Relaxed structures: Cmcm ZrSi2(001) on C2/m CuAl(11-2)

6 cells of ZrSi2(001) on 3 of CuAl(11-2), with [100] along [021]; the film is strained by +3.3% and −4.5% in the plane and +0.8% along its normal. The learned potential PET-MAD placed the film on the substrate, for up to three pairs of terminations. DFT then relaxed up to 6 Å on each side of the interface, with the rest of the substrate held and the rest of the film rigid, and the same atoms of each slab alone.

The interface (Al75Cu75Si84Zr42), relaxed in r2SCAN+rVV10:
276
Lattice="6.3123 8.5358 0 -12.5944 8.5358 0 0 0 38.4" pbc="T T F"
Cu -0.143 2.553 7.018
Cu -6.435 11.089 7.018
Cu -0.133 11.089 7.018
Cu -10.765 9.723 7.402
Cu -4.463 9.723 7.402
Cu 1.84 9.723 7.402
Al -4.382 3.657 7.557
Al 1.92 3.657 7.557
Al -4.372 12.193 7.557
Al -5.054 7.318 7.705
Al 1.248 7.318 7.705
Al -5.044 15.854 7.705
Cu -3.124 5.827 7.847
Cu 3.179 5.827 7.847
Al -8.885 8.312 7.762
Al -2.582 8.312 7.762
Al 3.72 8.312 7.762
Cu -3.114 14.363 7.847
Cu -2.309 2.217 8.112
Al -1.094 4.437 8.12
Cu -8.601 10.753 8.112
Cu -2.299 10.753 8.112
Al -7.386 12.973 8.12
Al -1.084 12.973 8.12
Al -0.201 0.803 8.669
Cu -7.279 6.84 8.697
Cu -0.977 6.84 8.697
Al -6.493 9.339 8.669
Al -0.191 9.339 8.669
Cu -7.269 15.376 8.697
Cu -5.268 5.375 9.182
Cu 1.034 5.375 9.182
Cu -5.258 13.911 9.182
Cu -3.197 4.062 9.764
Cu -9.489 12.597 9.764
Cu -3.187 12.597 9.764
Al -10.239 10.071 9.852
Al -3.936 10.071 9.852
Al 2.366 10.071 9.852
Al -9.521 6.561 10.18
Al -3.219 6.561 10.18
Al 3.083 6.561 10.18
Cu -8.146 8.672 10.328
Cu -1.844 8.672 10.328
Cu 4.458 8.672 10.328
Al -1.396 2.659 10.422
Al -7.688 11.195 10.422
Al -1.385 11.195 10.422
Cu -7.303 5.136 10.64
Cu -1.001 5.136 10.64
Cu -7.293 13.671 10.64
Al -5.925 7.273 10.73
Al 0.378 7.273 10.73
Al -5.915 15.809 10.73
Al -5.166 3.747 11.132
Al 1.137 3.746 11.132
Al -5.156 12.282 11.132
Cu 0.333 1.229 11.203
Cu -5.959 9.765 11.203
Cu 0.343 9.765 11.203
Cu -10.216 8.36 11.746
Cu -3.914 8.36 11.746
Cu 2.388 8.359 11.746
Al -2.664 4.455 12.297
Cu -8.183 6.973 12.27
Cu -1.881 6.973 12.27
Cu 4.421 6.973 12.27
Al -8.956 12.991 12.297
Al -2.654 12.991 12.297
Al -8.188 9.458 12.687
Al -1.886 9.458 12.687
Al 4.416 9.458 12.687
Cu -0.537 3.048 12.81
Cu -6.829 11.584 12.81
Cu -0.527 11.584 12.81
Al -6.409 5.558 12.973
Al -0.107 5.558 12.973
Al -6.399 14.094 12.973
Cu -5.978 8.068 13.136
Cu 0.324 8.068 13.136
Cu -5.968 16.604 13.136
Al -10.922 10.194 13.259
Al -4.62 10.194 13.259
Al 1.683 10.194 13.259
Al 2.413 6.663 13.634
Al -3.844 15.188 13.634
Cu -4.637 4.129 13.686
Cu 1.659 4.136 13.651
Al -3.865 6.682 13.669
Cu -4.613 12.667 13.73
Cu -2.618 2.753 14.24
Cu -8.889 11.3 14.211
Cu -2.588 11.33 14.254
Al -7.708 7.364 14.74
Cu -6.852 9.877 14.74
Cu -0.587 1.362 14.776
Al -1.313 7.163 14.812
Al 4.939 7.393 14.762
Cu -0.638 9.846 14.853
Al -0.625 3.861 15.22
Al -6.812 12.307 15.212
Al -0.584 12.369 15.219
Cu -5.549 5.938 15.297
Al -2.925 9.126 15.298
Cu -5.479 14.512 15.287
Cu 0.793 5.917 15.351
Al -11.408 8.48 15.508
Cu 1.569 2.518 15.631
Al 2.984 4.579 15.729
Al -5.345 8.346 15.683
Al 1.048 8.393 15.695
Cu 1.523 10.932 15.693
Al -3.32 4.481 15.834
Cu -4.609 10.876 15.762
Al -3.262 13.059 15.934
Al 3.593 9.51 16.005
Cu 2.944 7.035 16.114
Al -8.854 9.618 16.075
Cu -9.624 7.077 16.202
Cu -3.417 6.917 16.28
Cu -7.54 14.239 16.549
Cu -7.555 5.84 16.707
Cu -1.296 5.689 16.832
Cu -5.52 4.318 17.218
Cu -2.362 10.418 17.191
Cu -5.411 12.83 17.198
Cu 0.66 4.346 17.334
Al 0.044 1.63 17.383
Al -6.27 10.154 17.432
Al 0.009 10.097 17.593
Cu -10.479 8.88 17.789
Al -5.504 15.306 17.753
Al -5.514 6.685 17.947
Al 4.453 7.614 17.95
Al -1.809 7.896 17.92
Cu -4.155 8.879 17.938
Al -10.22 11.463 18.032
Cu 2.971 5.455 18.065
Cu 2.092 8.761 18.083
Al -7.584 12.387 18.09
Al -1.405 12.394 18.062
Al -3.951 2.841 18.189
Cu -3.375 5.265 18.222
Al 0.685 6.703 18.179
Cu 4.204 9.961 18.269
Cu -3.355 14.091 18.268
Al -8.255 7.667 18.356
Cu -8.396 10.091 18.45
Al -1.343 3.732 18.665
Al -4.054 11.604 18.742
Si 0.89 4.01 19.948
Si 2.909 6.844 20.013
Si -10.29 7.152 20.107
Si -4.749 9.614 20.101
Zr -1.719 9.994 20.081
Si 1.176 10.069 20.087
Si -1.013 1.254 20.162
Zr -5.733 4.25 20.208
Si -6.581 6.991 20.22
Si -0.857 7.298 20.244
Si -2.364 12.827 20.198
Zr -3.738 7.098 20.328
Si -6.098 12.893 20.264
Si -2.963 4.503 20.416
Zr -10.834 9.843 20.375
Zr -6.786 15.588 20.369
Zr -8.924 12.613 20.459
Si -8.014 9.995 20.608
Si 0.222 8.701 21.949
Zr 3.145 8.861 21.93
Si -3.969 2.956 21.993
Zr -1.042 3.203 22.015
Zr 1.022 6.016 21.961
Si -3.316 9.028 22.035
Zr -4.199 11.694 21.969
Si -1.193 11.795 22.033
Si -4.946 14.364 22.034
Si -0.139 0.445 22.124
Si 1.84 3.284 22.116
Si -1.839 5.883 22.05
Zr -8.369 6.018 22.135
Si -5.422 6.108 22.111
Si 3.996 6.138 22.069
Si -9.174 8.612 22.162
Zr -6.256 8.829 22.197
Si -7.041 11.534 22.152
Si -1.43 1.26 23.907
Si 0.675 4.121 23.926
Zr -5.738 4.175 23.915
Si -2.884 4.378 23.902
Si 2.777 6.967 23.892
Zr -3.623 7.061 23.915
Si -10.237 7.205 23.941
Si -0.76 7.244 23.906
Si -4.5 9.809 23.928
Zr -1.52 9.888 23.907
Si 1.343 10.054 23.874
Si -2.43 12.6 23.905
Zr -8.89 12.746 23.943
Si -5.995 12.93 23.933
Zr -6.777 15.571 23.919
Si -6.635 6.907 23.969
Zr -10.988 9.887 23.963
Si -8.125 10.07 23.965
Si -0.139 0.428 25.775
Si -3.94 2.99 25.774
Zr -1.081 3.171 25.776
Si 1.965 3.273 25.775
Si -1.836 5.835 25.774
Zr -8.43 6.017 25.776
Zr 1.023 6.017 25.776
Si -5.384 6.119 25.775
Si 4.069 6.118 25.775
Si -9.185 8.68 25.774
Si 0.268 8.68 25.774
Zr -6.326 8.862 25.776
Zr 3.127 8.862 25.776
Si -3.28 8.964 25.775
Si -7.081 11.525 25.774
Zr -4.222 11.707 25.776
Si -1.176 11.809 25.775
Si -4.977 14.37 25.774
Si -1.462 1.28 27.619
Si 0.642 4.125 27.619
Zr -5.721 4.193 27.601
Si -2.863 4.372 27.583
Si -6.707 6.971 27.619
Zr -3.617 7.038 27.601
Si 2.746 6.971 27.619
Si -10.212 7.217 27.583
Si -0.759 7.217 27.583
Si -4.603 9.816 27.619
Zr -10.966 9.883 27.601
Zr -1.512 9.883 27.601
Si -8.108 10.062 27.583
Si 1.345 10.062 27.583
Zr -8.862 12.729 27.601
Si -2.499 12.661 27.619
Si -6.004 12.908 27.583
Zr -6.758 15.574 27.601
Si -0.192 0.469 29.441
Si 1.912 3.314 29.441
Si -5.437 6.159 29.441
Si 4.016 6.159 29.441
Si -3.333 9.005 29.441
Si -1.229 11.85 29.441
Si -3.937 2.985 29.481
Zr -1.058 3.164 29.532
Si -1.833 5.83 29.481
Zr -8.407 6.009 29.532
Zr 1.046 6.009 29.532
Si -9.182 8.675 29.481
Si 0.272 8.675 29.481
Zr -6.303 8.855 29.532
Zr 3.15 8.855 29.532
Si -7.078 11.521 29.481
Zr -4.199 11.7 29.532
Si -4.974 14.366 29.481
Zr -5.717 4.206 31.191
Si -2.926 4.409 31.172
Zr -3.613 7.051 31.191
Si -10.275 7.254 31.172
Si -0.822 7.254 31.172
Zr -10.962 9.896 31.191
Zr -1.509 9.896 31.191
Si -8.171 10.099 31.172
Si 1.282 10.099 31.172
Zr -8.858 12.741 31.191
Si -6.067 12.944 31.172
Zr -6.754 15.587 31.191
Si -1.176 1.158 31.47
Si 0.928 4.004 31.47
Si -6.421 6.849 31.47
Si 3.033 6.849 31.47
Si -4.317 9.694 31.47
Si -2.213 12.539 31.47
